Relaxed point defects in Sn4SF6 (R3)

Each is one defect in a periodic cell, named by the atoms that it adds and removes. Nearby atoms may have rearranged, and its site needn't be the most stable one. Unless it was free, the lattice is the bulk crystal's, which may come from another functional.

One interstitial C atom (CF36S6Sn24, charge +4), loosely relaxed in r2SCAN+rVV10:
67
Lattice="0 10.0045 3.1825 -8.6642 5.0023 -3.1825 -8.6642 0 9.5475" pbc="T T T"
Sn -8.532 4.994 -2.739
F -5.286 5.271 -1.067
F -8.032 6.306 -1.148
Sn -5.696 3.431 -0.22
Sn -8.682 7.743 0.349
Sn -6.854 11.137 0.291
F -3.144 6.338 1.081
F -3.781 9.358 1.144
F -11.991 6.033 1.242
F -5.803 7.302 1.268
S -8.281 5.105 1.601
F -7.439 13.529 1.779
F -10.24 14.475 1.758
F -0.958 7.801 2.112
F -10.011 7.575 2.255
F -1.769 2.737 2.42
C -9.503 4.564 2.518
F -6.055 10.231 2.54
F -10.321 11.718 2.468
F -5.153 4.893 2.604
Sn -2.089 6.142 2.934
Sn -11.108 6.052 3.086
Sn -11.496 13.327 3.056
Sn -4.401 2.673 3.185
Sn -8.704 10.047 3.249
Sn -4.111 10.22 3.218
Sn -6.257 6.49 3.28
Sn -12.873 10.003 3.258
S -4.043 7.741 3.9
S -12.909 7.497 4.024
F -12.104 4.603 4.176
F -6.065 2.444 4.545
F -10.336 9.477 4.5
F -8.473 11.807 4.537
F -3.559 4.095 4.626
F -7.676 8.84 4.738
F -10.082 6.57 4.823
F -10.427 2.679 4.989
F -6.018 5.344 5.306
F -14.672 5.154 5.486
F -5.393 10.328 5.462
F -11.185 11.905 5.582
F -14.045 10.377 6.001
Sn -8.539 4.914 6.101
Sn -9.402 12.427 6.332
Sn -12.807 5.157 6.364
Sn -10.523 8.334 6.406
Sn -6.569 1.423 6.464
Sn -15.293 8.728 6.502
Sn -6.467 8.921 6.574
Sn -13.199 12.164 6.975
F -8.79 6.821 7.075
S -8.667 10.35 7.339
F -10.059 4.254 7.472
F -7.192 4.259 7.608
F -12 10.5 7.936
F -15.353 12.161 7.945
F -5.701 9.837 8.646
F -14.607 9.612 8.707
F -10.559 8.214 9.021
F -9.355 2.135 9.242
Sn -12.948 7.684 9.343
Sn -10.71 3.666 9.527
Sn -10.849 10.994 9.634
Sn -8.557 7.689 9.685
S -13.175 12.518 10.121
S -8.755 5.133 10.315

One interstitial O atom (F36OS6Sn24, charge -2), loosely relaxed in r2SCAN+rVV10:
67
Lattice="0 10.0045 3.1825 -8.6642 5.0023 -3.1825 -8.6642 0 9.5475" pbc="T T T"
F -8.218 6.501 -1.837
F -5.637 5.321 -0.759
Sn -8.718 14.896 0.034
Sn -8.751 7.542 0.081
Sn -6.597 3.768 0.251
Sn -6.438 11.316 0.323
F -3.333 6.301 0.945
S -8.702 5.151 0.991
F -3.693 9.025 0.994
F -6.047 7.386 1.144
F -11.966 6.097 1.326
F -7.549 13.704 1.339
F -10.154 14.303 1.521
F -10.254 11.545 1.953
F -5.63 4.835 2.129
F -10.009 7.879 2.152
F -2.007 2.303 2.398
F -1.286 7.681 2.358
F -5.765 10.117 2.44
Sn -4.288 2.291 3.041
Sn -8.56 2.55 3.032
Sn -2.352 5.999 3.023
Sn -6.588 6.445 3.112
Sn -3.808 9.845 3.116
Sn -10.881 6.289 3.204
Sn -8.625 10.245 3.306
Sn -10.675 13.28 3.446
S -4.32 7.444 3.905
S -13.111 7.539 4.006
O -9.062 12.104 4.196
F -5.973 1.599 4.419
F -10.394 9.607 4.434
F -3.793 4.069 4.523
F -12.502 4.219 4.625
F -7.711 8.395 4.683
F -6.977 10.85 5.06
F -6.212 5.062 5.346
F -4.469 10.222 5.344
F -14.963 5.186 5.695
F -10.225 7.174 5.744
F -14.254 10.414 5.712
F -9.817 3.04 5.767
F -10.622 13.072 6.14
Sn -8.749 5.205 6.206
Sn -4.355 5.031 6.321
Sn -6.579 9.16 6.288
Sn -15.316 8.78 6.363
Sn -6.659 1.348 6.49
Sn -13.034 5.118 6.531
Sn -11.047 8.931 6.487
Sn -13.064 12.621 6.464
S -8.896 10.145 7.27
F -7.564 3.994 7.562
F -8.049 6.783 7.589
F -10.332 4.914 7.699
F -11.962 11.371 7.881
F -14.662 12.289 7.921
F -10.517 7.7 8.585
F -9.764 2.379 8.683
F -14.364 9.69 8.772
Sn -13.134 7.578 9.225
F -5.883 9.488 9.252
Sn -8.635 7.635 9.523
Sn -10.837 3.924 9.57
Sn -10.751 11.354 9.701
S -8.66 5.157 10.378
S -12.933 12.645 10.593

One interstitial O atom (F36OS6Sn24), loosely relaxed in r2SCAN+rVV10:
67
Lattice="0 10.0045 3.1825 -8.6642 5.0023 -3.1825 -8.6642 0 9.5475" pbc="T T T"
F -8.063 6.741 -1.873
F -5.488 5.357 -1.005
Sn -0.1 0.061 0.01
Sn -6.428 3.741 -0.01
Sn -4.455 7.626 0.007
Sn -8.597 7.734 0.005
Sn -6.599 11.34 0.149
Sn -2.301 3.835 0.256
S -8.497 5.231 0.846
F -3.532 9.478 1.119
F -12.04 6.275 1.23
F -3.026 6.647 1.346
F -6.069 7.368 1.313
F -7.603 13.829 1.294
F -5.254 4.949 1.726
F -1.825 2.703 2.27
F -10.085 7.944 2.329
F -6.098 10.174 2.296
F -9.832 12.186 2.53
F -1.093 7.933 2.719
O -6.895 3.416 2.927
Sn -4.787 2.524 3.035
Sn -6.813 5.642 2.958
Sn -8.713 9.933 3.037
Sn -11.004 6.232 3.1
Sn -13.055 9.959 3.251
Sn -2.293 6.361 3.366
Sn -4.281 10.175 3.37
Sn -10.724 13.826 3.439
S -13.117 7.463 4.046
S -4.28 7.736 4.129
F -7.646 8.5 4.322
F -4.386 4.132 4.38
F -6.175 1.56 4.513
F -10.278 9.76 4.486
F -7.987 11.403 4.495
F -12.222 3.948 4.634
F -1.593 9.799 4.717
F -8.774 2.708 5.133
F -5.7 10.203 5.322
F -14.211 10.306 5.415
F -10.039 7.159 5.512
F -14.688 4.988 5.565
F -9.929 12.752 5.789
F -6.392 5.076 5.883
F -14.233 14.315 5.955
Sn -6.431 8.366 6.064
Sn -8.691 4.929 6.31
Sn -15.216 8.712 6.371
Sn -10.941 8.772 6.395
Sn -12.912 12.493 6.402
Sn -12.797 5.052 6.504
Sn -8.21 12.021 6.491
Sn -6.612 0.99 6.677
S -8.574 9.756 7.176
F -7.685 3.596 7.707
F -10.347 4.309 7.659
F -8.064 6.562 7.695
F -14.58 12.086 7.651
F -11.9 11.141 7.881
F -10.456 7.568 8.475
F -14.376 9.624 8.911
F -10.26 2.008 9.09
Sn -8.642 7.468 9.549
Sn -10.989 11.224 9.833
S -8.675 5.018 10.407
S -13.061 12.575 10.501

One interstitial O atom (F36OS6Sn24, charge +2), loosely relaxed in r2SCAN+rVV10:
67
Lattice="0 10.0045 3.1825 -8.6642 5.0023 -3.1825 -8.6642 0 9.5475" pbc="T T T"
F -8.109 6.459 -2.058
F -5.658 5.52 -0.553
Sn -6.6 3.775 0.019
Sn -8.58 7.335 -0.038
Sn -2.185 3.653 0.17
Sn -4.232 7.458 0.651
S -8.842 4.876 0.788
F -12.116 6.2 1.143
F -7.478 13.746 1.229
F -3.157 5.746 1.418
F -3.325 9.521 1.374
F -9.969 7.666 2.017
F -9.928 12.079 2.101
F -1.823 2.534 2.2
F -7.101 7.202 2.171
F -1.253 7.537 2.219
F -6.03 9.954 2.225
F -5.93 4.78 2.765
Sn -10.914 6.045 2.947
Sn -8.379 9.519 3.017
Sn -10.927 13.676 3.029
Sn -4.556 2.6 3.126
Sn -4.191 10.274 3.203
Sn -1.982 5.918 3.363
Sn -12.588 9.924 3.37
S -4.267 7.512 3.639
Sn -6.453 6.362 3.87
S -12.944 7.499 4.081
F -1.724 9.621 4.261
F -8.006 11.231 4.274
F -3.779 4.159 4.536
O -8.164 5.62 4.469
F -7.231 8.327 4.522
F -10.035 9.046 4.466
F -6.084 2.463 4.621
F -12.47 4.133 4.612
F -10.476 12.287 5.178
F -9.718 3.459 5.435
F -14.88 5.154 5.524
F -5.8 5.63 5.72
F -14.02 10.42 5.653
F -10.328 6.58 5.799
F -5.665 10.516 5.818
Sn -8.568 12.359 6.041
Sn -8.872 5.157 6.242
Sn -13.027 12.581 6.317
Sn -10.822 8.687 6.427
Sn -13.021 5.088 6.467
Sn -15.039 8.808 6.543
Sn -6.622 1.582 6.557
Sn -6.396 8.852 6.831
F -7.53 4.044 7.203
S -8.703 9.951 7.247
F -8.314 6.669 7.465
F -10.254 4.667 7.626
F -11.84 11.35 7.576
F -14.698 12.273 7.653
F -14.264 9.678 8.482
F -9.942 2.002 8.704
F -5.781 9.883 8.776
F -10.88 7.469 9.069
Sn -10.756 11.508 9.527
Sn -15.152 11.306 9.567
Sn -8.818 7.45 9.705
S -8.632 4.954 10.336
S -13.008 12.509 10.445
Sn -8.648 9.955 12.509

One interstitial O atom (F36OS6Sn24, charge -1, atomic moments summing to 0.7 μB), loosely relaxed in r2SCAN+rVV10:
67
Lattice="0 10.0045 3.1825 -8.6642 5.0023 -3.1825 -8.6642 0 9.5475" pbc="T T T"
F -8.16 6.526 -1.604
F -5.497 5.319 -0.695
Sn -8.742 7.703 0.203
Sn -6.444 3.777 0.322
Sn -6.435 11.338 0.337
Sn -8.741 14.922 0.28
F -3.238 6.425 0.923
F -3.632 9.105 0.969
F -5.951 7.475 1.174
S -8.347 5.372 1.347
F -11.959 5.981 1.318
F -7.491 13.743 1.53
F -10.424 11.407 2.017
F -10.038 14.328 1.957
F -5.357 4.89 2.163
F -10.066 7.854 2.207
F -5.714 10.141 2.423
F -1.946 2.277 2.509
F -1.33 7.719 2.625
Sn -2.388 5.964 2.954
Sn -6.479 6.416 3.015
Sn -4.245 2.22 3.064
Sn -3.786 9.85 3.106
Sn -10.95 6.249 3.244
Sn -8.657 10.289 3.226
Sn -10.875 13.037 3.462
S -4.346 7.445 3.939
S -13.209 7.49 3.97
O -9.051 12.192 4.083
F -5.986 1.536 4.384
F -10.429 9.745 4.376
F -3.776 3.996 4.525
F -7.585 8.084 4.535
F -12.575 4.201 4.608
F -7.089 10.677 4.907
F -6.279 5.006 4.979
F -4.539 10.171 5.305
F -10.282 7.255 5.623
F -9.79 3.1 5.731
F -15.06 5.115 5.764
F -14.283 10.417 5.78
Sn -8.539 12.529 6.141
F -10.58 13.056 6.086
Sn -4.531 4.946 6.232
Sn -8.824 5.237 6.154
Sn -6.595 9.026 6.179
Sn -15.407 8.784 6.303
Sn -6.731 1.274 6.416
Sn -11.095 9.004 6.406
Sn -13.093 5.118 6.513
Sn -13.122 12.577 6.473
S -8.896 10.106 7.183
F -7.508 4.09 7.444
F -8.079 6.85 7.557
F -10.357 4.945 7.667
F -11.946 11.38 7.905
F -14.686 12.278 7.927
F -10.57 7.747 8.473
F -9.663 2.457 8.7
F -14.399 9.688 8.814
Sn -13.094 7.667 9.18
F -5.977 9.393 9.215
Sn -8.692 7.711 9.438
Sn -10.817 3.955 9.555
Sn -10.71 11.396 9.689
S -8.691 5.236 10.347
S -12.91 12.647 10.615

One interstitial O atom (F36OS6Sn24, charge +1, atomic moments summing to 0.8 μB), loosely relaxed in r2SCAN+rVV10:
67
Lattice="0 10.0045 3.1825 -8.6642 5.0023 -3.1825 -8.6642 0 9.5475" pbc="T T T"
F -8.028 6.5 -1.881
F -5.472 5.263 -0.857
Sn -8.568 7.421 0.013
Sn -6.469 3.66 0.078
Sn -6.474 11.366 0.054
Sn -2.249 3.677 0.223
S -8.609 4.982 0.895
F -6.013 7.155 1.183
F -3.77 9.115 1.225
F -3.293 6.232 1.251
F -7.556 13.678 1.325
F -11.719 6.33 1.479
F -1.782 2.489 2.155
F -1.155 7.747 2.192
F -6.19 10.032 2.292
F -5.662 4.61 2.385
F -10.089 12.134 2.416
F -9.61 7.675 2.689
Sn -8.792 10.035 3.021
Sn -8.461 2.601 3.1
Sn -6.587 6.335 3.133
Sn -2.25 6.237 3.198
Sn -4.313 9.994 3.212
Sn -4.316 2.398 3.317
Sn -10.881 13.858 3.3
Sn -10.739 6.303 3.685
S -4.337 7.521 4.02
S -13.057 7.528 4.255
F -8.127 11.591 4.346
F -7.674 8.81 4.43
F -10.505 9.855 4.406
F -12.301 4.164 4.507
O -9.232 5.117 4.454
F -1.603 9.628 4.47
F -3.896 4.087 4.62
F -5.937 2.057 4.665
F -10.141 7.37 5.507
F -5.591 10.312 5.546
F -14.396 10.352 5.543
F -10.397 12.732 5.504
F -6.689 4.793 5.638
F -14.777 4.992 5.609
F -9.365 2.786 5.815
Sn -8.696 4.72 6.29
Sn -6.649 8.692 6.317
Sn -12.934 12.645 6.322
Sn -10.933 9.102 6.437
Sn -12.898 5.013 6.534
Sn -4.57 4.986 6.494
Sn -15.177 8.709 6.546
Sn -6.538 1.174 6.6
S -8.674 10.068 7.209
F -8.276 6.392 7.34
F -10.317 4.61 7.485
F -7.713 3.655 7.688
F -11.658 11.483 7.737
F -14.561 12.305 7.691
F -14.299 9.719 8.56
F -10.544 7.528 8.729
F -9.981 2.079 8.808
F -5.576 9.546 8.912
Sn -12.952 7.507 9.413
Sn -8.625 7.392 9.509
Sn -10.768 11.19 9.696
S -8.706 4.956 10.388
S -12.916 12.496 10.458
Sn -8.642 9.926 12.661

One interstitial O atom (F36OS6Sn24, charge +3, atomic moments summing to 0.7 μB), loosely relaxed in r2SCAN+rVV10:
67
Lattice="0 10.0045 3.1825 -8.6642 5.0023 -3.1825 -8.6642 0 9.5475" pbc="T T T"
F -7.995 6.523 -1.88
F -5.517 5.199 -0.871
Sn -6.501 3.539 -0.029
Sn -8.532 7.486 -0.044
Sn -2.186 3.701 0.191
S -8.472 5.03 0.978
F -3.342 6.223 1.3
F -6.013 7.06 1.256
F -3.824 9.091 1.289
F -7.608 13.657 1.331
F -1.748 2.531 2.144
F -11.434 5.515 2.065
F -1.197 7.803 2.142
F -6.292 10.042 2.255
F -10.121 12.113 2.42
F -5.602 4.333 2.652
F -9.802 7.557 2.773
Sn -8.866 9.884 3.018
Sn -6.643 6.148 3.115
Sn -2.231 6.285 3.182
Sn -4.451 9.983 3.211
Sn -4.466 2.482 3.334
Sn -13.015 9.999 3.342
Sn -10.756 13.883 3.321
Sn -10.874 6.242 3.84
S -4.538 7.448 4.111
S -12.981 7.465 4.201
F -8.159 11.453 4.292
O -9.281 5.209 4.395
F -7.733 8.618 4.402
F -10.67 9.763 4.399
F -12.043 4.49 4.484
F -1.557 9.655 4.457
F -3.744 4.032 4.643
F -6.034 2.187 4.696
F -10.404 12.663 5.259
F -6.753 5.005 5.407
F -14.169 10.393 5.546
F -5.784 10.42 5.506
F -14.717 5.016 5.608
F -10.306 7.273 5.642
F -9.257 2.855 5.765
Sn -8.654 4.801 6.219
Sn -8.516 12.446 6.211
Sn -6.669 8.693 6.296
Sn -12.893 12.807 6.283
Sn -15.123 8.799 6.508
Sn -11.042 9.071 6.534
Sn -6.584 1.198 6.657
Sn -12.931 5.097 6.698
S -8.757 10.013 7.2
F -8.266 6.463 7.283
F -10.256 4.626 7.422
F -7.529 3.794 7.555
F -14.487 12.392 7.644
F -11.569 11.687 7.672
F -14.255 9.765 8.509
F -10.602 7.566 8.723
F -9.908 2.111 8.775
F -5.614 9.617 8.933
Sn -12.983 7.526 9.461
Sn -8.662 7.462 9.483
Sn -15.12 11.419 9.511
Sn -10.731 11.298 9.644
S -8.671 5.004 10.351
S -12.915 12.533 10.438
Sn -8.646 9.979 12.632

One interstitial O atom (F36OS6Sn24, charge +4), loosely relaxed in r2SCAN+rVV10:
67
Lattice="0 10.0045 3.1825 -8.6642 5.0023 -3.1825 -8.6642 0 9.5475" pbc="T T T"
Sn -8.34 4.949 -2.393
F -8.162 7.248 -1.664
F -6.299 5.411 -1.547
Sn -6.876 11.09 0.046
Sn -9.361 7.599 0.087
Sn -5.837 4.167 0.178
S -8.958 4.874 0.169
O -3.883 5.199 0.266
Sn -4.165 7.349 0.447
F -11.479 6.693 0.62
F -9.492 10.917 0.629
F -7.219 13.06 0.981
F -6.26 6.036 1.2
F -2.116 2.878 1.461
F -3.161 9.461 1.461
F -2.376 6.87 1.836
F -5.797 10.4 1.827
F -10.994 11.593 2.701
Sn -4.461 2.63 2.785
F -6.594 4.068 2.885
F -10.117 8.037 2.878
Sn -4.093 10.297 3.1
Sn -8.719 2.906 3.244
Sn -10.75 6.073 3.252
Sn -7.036 6.133 3.303
Sn -11.274 13.847 3.393
Sn -8.994 10.037 3.457
S -4.85 7.544 3.666
F -3.271 4.651 3.787
Sn -2.665 6.575 3.827
F -1.954 8.483 4.182
F -12.097 3.875 4.406
S -12.835 7.089 4.429
F -15.128 4.997 4.6
F -5.189 2.629 4.807
F -10.629 9.903 4.759
F -8.316 11.675 4.803
F -14.566 10.061 5.012
F -9.861 6.523 5.232
F -6.469 5.264 5.263
F -8.323 8.863 5.351
F -10.835 12.777 5.373
F -13.585 14.745 5.357
F -9.693 3.227 5.757
F -5.489 10.645 5.86
Sn -13.274 4.527 6.132
Sn -6.008 1.244 6.232
Sn -10.247 8.346 6.416
Sn -4.696 4.645 6.466
Sn -15.297 8.516 6.539
Sn -6.357 8.881 6.719
Sn -12.691 12.047 6.66
F -6.94 2.984 6.798
Sn -8.616 4.799 6.838
F -10.74 5.23 7.525
F -8.557 7.577 7.776
F -14.344 9.777 7.923
S -12.232 2.58 8
S -7.831 10.663 7.95
F -11.267 11.222 7.968
F -9.292 3.013 8.294
F -14.01 12.446 8.614
F -10.859 7.65 8.983
Sn -10.888 4.15 9.326
Sn -8.975 7.767 9.917
Sn -10.203 11.333 9.963
S -8.803 5.184 10.085

One interstitial Co atom (CoF36S6Sn24, charge +3, atomic moments summing to 1.9 μB), loosely relaxed in r2SCAN+rVV10:
67
Lattice="0 10.0045 3.1825 -8.6642 5.0023 -3.1825 -8.6642 0 9.5475" pbc="T T T"
F -8.216 6.537 -1.659
F -5.571 5.346 -0.638
Sn -4.497 7.498 -0.042
Sn -8.771 7.687 0.057
Sn -6.564 11.273 0.08
Sn -8.714 14.95 0.126
Sn -6.41 3.643 0.162
S -8.678 5.009 1.142
F -3.329 6.217 1.31
F -3.866 9.072 1.326
F -11.827 6.245 1.428
F -6.093 7.221 1.46
F -7.599 13.74 1.534
F -1.162 7.75 2.129
F -1.975 2.699 2.335
F -6.155 10.131 2.425
F -5.53 4.673 2.466
F -9.977 7.988 2.5
F -10.012 12.006 2.683
Sn -2.179 6.185 3.1
Sn -4.39 2.462 3.221
Co -8.67 5.003 3.305
Sn -12.908 10.034 3.27
Sn -4.266 10.045 3.251
Sn -8.655 10.05 3.258
Sn -6.393 6.306 3.369
Sn -10.904 6.393 3.376
Sn -10.932 13.677 3.466
S -13.009 7.463 4.126
S -4.347 7.489 4.155
F -6.227 2.175 4.525
F -12.348 4.119 4.499
F -3.79 4.075 4.542
F -7.512 8.547 4.541
F -10.301 9.71 4.635
F -1.629 9.511 4.72
F -8.003 11.628 4.712
F -9.737 2.717 5.527
F -14.867 4.933 5.53
F -6.169 5.17 5.516
F -10.119 7.107 5.5
F -5.495 10.244 5.538
F -14.262 10.284 5.502
F -10.475 12.47 5.63
Sn -8.653 4.974 5.994
Sn -15.301 8.67 6.273
Sn -12.982 4.966 6.419
Sn -13.034 12.505 6.36
Sn -6.625 1.177 6.545
Sn -6.453 8.653 6.465
Sn -10.938 8.792 6.533
Sn -8.649 12.384 6.595
F -7.624 3.8 7.312
F -10.228 4.665 7.291
F -8.179 6.479 7.291
S -8.62 10.02 7.349
F -11.925 11.235 7.725
F -14.671 12.168 7.703
F -10.512 7.452 8.613
F -14.519 9.544 8.648
F -9.953 2.165 8.678
F -5.602 9.641 8.817
Sn -10.899 3.877 9.366
Sn -8.616 7.414 9.475
Sn -10.876 11.152 9.667
S -8.714 4.944 10.292
S -13.031 12.467 10.465

One interstitial Co atom (CoF36S6Sn24, charge +1, atomic moments summing to 1.9 μB), loosely relaxed in r2SCAN+rVV10:
67
Lattice="0 10.0045 3.1825 -8.6642 5.0023 -3.1825 -8.6642 0 9.5475" pbc="T T T"
F -8.105 6.534 -1.797
F -5.536 5.32 -0.713
Sn -2.231 3.816 0.003
Sn -8.687 14.955 0.017
Sn -6.506 3.69 0.139
Sn -8.63 7.549 0.052
Sn -6.521 11.305 0.082
S -8.658 5.028 0.994
F -3.26 6.266 1.279
F -3.832 9.057 1.304
F -11.871 6.277 1.371
F -6.034 7.186 1.375
F -7.584 13.733 1.412
F -1.85 2.607 2.318
F -1.199 7.816 2.329
F -10.014 8.081 2.271
F -5.495 4.683 2.394
F -6.138 10.09 2.395
F -10 12.085 2.57
Sn -4.335 2.505 3.143
Sn -2.2 6.191 3.161
Sn -4.246 10.012 3.238
Sn -12.898 10.079 3.249
Sn -8.651 10.058 3.154
Sn -8.551 2.391 3.344
Sn -6.453 6.269 3.327
Sn -10.857 6.484 3.278
Co -8.736 5.019 3.359
Sn -10.855 13.785 3.41
S -4.344 7.486 4.103
S -12.968 7.554 4.131
F -5.988 2.14 4.544
F -12.334 4.12 4.501
F -3.798 4.094 4.507
F -7.552 8.68 4.516
F -10.252 9.647 4.566
F -1.617 9.604 4.626
F -8.028 11.573 4.598
F -14.818 4.977 5.54
F -6.119 5.139 5.528
F -14.255 10.325 5.477
F -5.495 10.278 5.53
F -9.772 2.729 5.595
F -10.432 12.497 5.626
F -10.086 7.136 5.682
Sn -8.754 5.01 6.116
Sn -15.293 8.698 6.255
Sn -12.975 12.538 6.339
Sn -12.93 4.976 6.437
Sn -6.472 8.667 6.406
Sn -6.523 1.25 6.514
Sn -10.913 8.852 6.54
S -8.602 9.995 7.337
F -7.627 3.805 7.451
F -10.293 4.658 7.521
F -8.146 6.512 7.491
F -11.905 11.275 7.741
F -14.619 12.182 7.69
F -10.488 7.541 8.628
F -9.946 2.151 8.742
F -14.387 9.599 8.733
F -5.584 9.619 8.843
Sn -8.579 7.446 9.475
Sn -13.115 7.503 9.468
Sn -10.865 11.175 9.677
S -8.688 4.994 10.362
S -12.989 12.496 10.478

One interstitial Co atom (CoF36S6Sn24, charge -1), loosely relaxed in r2SCAN+rVV10:
67
Lattice="0 10.0045 3.1825 -8.6642 5.0023 -3.1825 -8.6642 0 9.5475" pbc="T T T"
F -8.089 6.795 -2.015
F -5.345 5.285 -0.787
Sn -6.443 3.691 -0.009
Sn -8.58 7.806 -0.006
Sn -2.269 3.901 0.149
Sn -4.394 7.533 0.061
Sn -6.551 11.336 0.176
S -8.393 5.272 0.569
F -11.973 6.232 1.209
F -7.446 13.87 1.154
F -6.043 7.209 1.448
F -3.22 6.337 1.464
F -3.786 9.035 1.474
F -10.028 7.986 2.004
F -5.491 4.627 2.147
F -1.811 2.681 2.312
Co -8.914 4.786 2.546
F -6.137 10.1 2.509
F -1.211 7.898 2.56
F -9.767 12.2 2.562
Sn -4.407 2.476 3.005
Sn -10.739 6.284 3.026
Sn -8.587 9.988 3.104
Sn -6.722 5.986 3.17
Sn -12.895 9.953 3.2
Sn -2.252 6.31 3.431
Sn -4.257 9.927 3.439
Sn -10.658 13.841 3.573
S -12.866 7.412 3.987
S -4.47 7.457 4.283
F -6.042 2.217 4.378
F -12.357 4.038 4.438
F -3.924 4.071 4.365
F -10.202 9.399 4.433
F -7.575 8.607 4.47
F -1.582 9.731 4.62
F -8.055 11.431 4.587
F -14.781 5.06 5.345
F -14.156 10.276 5.448
F -5.567 10.247 5.568
F -10.708 11.819 5.586
F -9.921 2.805 5.731
F -6.19 4.917 5.726
F -9.967 7.081 5.822
Sn -12.916 5.019 6.306
Sn -8.747 5 6.328
Sn -13.029 12.432 6.311
Sn -8.862 12.456 6.343
Sn -6.518 1.325 6.387
Sn -6.561 8.62 6.417
Sn -15.228 8.721 6.414
Sn -10.84 8.861 6.459
S -8.641 10.071 7.314
F -10.39 4.737 7.732
F -14.692 12.087 7.714
F -7.686 3.674 7.779
F -8.087 6.572 7.762
F -12.052 11.232 7.802
F -5.652 9.662 8.696
F -10.148 2.186 8.804
F -10.503 7.614 8.756
F -14.302 9.621 8.979
Sn -8.76 0.074 9.503
Sn -8.61 7.534 9.628
Sn -10.952 11.202 9.729
S -8.667 5.06 10.47
S -13.03 12.568 10.484

One interstitial Co atom (CoF36S6Sn24, charge -3), loosely relaxed in r2SCAN+rVV10:
67
Lattice="0 10.0045 3.1825 -8.6642 5.0023 -3.1825 -8.6642 0 9.5475" pbc="T T T"
F -5.383 5.188 -0.609
Sn -2.204 3.971 0.065
Sn -6.872 3.878 0.221
Sn -6.592 11.312 0.178
S -8.151 6.291 0.275
Sn -4.34 7.438 0.252
Sn -8.862 8.712 0.332
F -12.099 6.329 1.126
F -7.647 13.965 1.251
F -3.641 9.059 1.546
F -3.27 6.262 1.736
Co -8.871 4.983 1.807
F -5.818 7.394 1.795
F -5.538 4.667 2.121
F -10.239 8.186 2.194
F -9.679 12.285 2.445
F -1.971 3.094 2.503
F -6.184 10.128 2.639
F -1.104 7.771 2.685
Sn -4.421 2.568 2.828
Sn -10.769 6.252 2.845
Sn -6.877 6.011 3.082
Sn -8.916 2.944 3.157
Sn -12.65 9.801 3.215
Sn -10.506 14.015 3.328
Sn -8.528 10.046 3.438
Sn -4.228 10.05 3.467
Sn -2.22 6.322 3.649
F -6.169 2.501 4.043
S -12.655 7.348 4.11
F -4.002 4.06 4.245
F -12.441 3.974 4.401
F -7.598 8.489 4.542
F -1.464 9.936 4.526
S -4.163 7.686 4.556
F -10.241 9.422 4.77
F -8.099 11.411 4.981
Sn -7.582 1.36 5.397
F -14.933 4.586 5.444
F -13.418 10.171 5.443
F -5.668 10.176 5.466
F -10.81 12.179 5.571
F -9.879 6.746 5.692
F -10.313 3.071 5.826
F -6.023 4.842 6.062
Sn -13.019 12.281 6.207
Sn -13.054 4.86 6.25
Sn -8.499 4.841 6.371
Sn -11.103 8.307 6.363
Sn -15.143 8.451 6.469
Sn -6.379 8.472 6.497
F -16.3 6.678 6.862
S -8.757 9.26 7.477
F -10.157 4.82 7.737
F -11.995 11.147 7.669
F -14.59 11.733 7.698
F -7.596 3.465 7.846
F -7.879 6.268 7.873
F -5.969 9.974 8.132
F -10.199 2.185 8.728
F -10.477 7.191 9.166
F -14.393 9.482 9.254
Sn -8.493 7.548 9.561
Sn -11.008 11.241 9.66
S -8.534 4.751 10.508
S -13.081 12.441 10.514
Sn -8.648 9.966 12.433

One interstitial Co atom (CoF36S6Sn24, charge -2, atomic moments summing to 0.6 μB), loosely relaxed in r2SCAN+rVV10:
67
Lattice="0 10.0045 3.1825 -8.6642 5.0023 -3.1825 -8.6642 0 9.5475" pbc="T T T"
F -8.119 6.67 -1.88
F -5.47 5.317 -0.701
Sn -4.411 7.574 0.023
Sn -6.5 3.71 0.147
Sn -2.303 3.925 0.093
Sn -8.584 7.544 0.134
Sn -6.593 11.355 0.208
S -8.62 5.036 0.922
F -11.946 6.159 1.257
F -3.109 6.377 1.345
F -7.525 13.892 1.256
F -5.985 7.221 1.388
F -3.714 9.055 1.406
F -5.547 4.617 2.09
F -10.053 7.913 2.19
F -1.821 2.521 2.512
F -6.071 10.108 2.467
F -9.818 12.111 2.503
F -1.075 7.873 2.656
Sn -4.3 2.45 3.047
Co -8.764 4.905 3.149
Sn -8.601 9.975 3.134
Sn -10.79 6.212 3.18
Sn -6.626 6.024 3.346
Sn -2.174 6.247 3.329
Sn -12.909 9.914 3.26
Sn -4.153 10.083 3.337
Sn -10.904 13.716 3.279
S -12.9 7.394 4.005
S -4.051 7.684 4.303
F -5.984 2.096 4.361
F -3.905 4.079 4.402
F -12.46 4.064 4.525
F -7.589 8.632 4.51
F -10.224 9.556 4.458
F -8.066 11.527 4.55
F -1.568 9.753 4.662
F -14.973 5.087 5.398
F -14.127 10.197 5.398
F -5.465 10.307 5.351
F -10.598 12.101 5.52
F -9.963 2.828 5.634
F -6.191 4.865 5.701
Sn -8.751 4.963 5.713
F -10.001 7.131 5.668
Sn -13.031 12.498 6.336
Sn -6.574 1.292 6.414
Sn -13.031 5.085 6.434
Sn -6.457 8.677 6.402
Sn -8.759 12.491 6.417
Sn -15.146 8.702 6.492
Sn -10.83 8.845 6.518
S -8.586 10.094 7.233
F -14.692 12.074 7.705
F -10.977 4.841 7.773
F -7.753 7.118 7.754
F -12.004 11.262 7.788
F -7.306 3.183 7.874
F -10.375 7.718 8.541
F -10.113 2.32 8.577
F -5.662 9.532 8.798
F -14.261 9.667 9.094
Sn -8.713 0.047 9.495
Sn -8.542 7.631 9.605
Sn -10.956 11.264 9.766
S -8.657 5.078 10.222
S -13.096 12.6 10.484
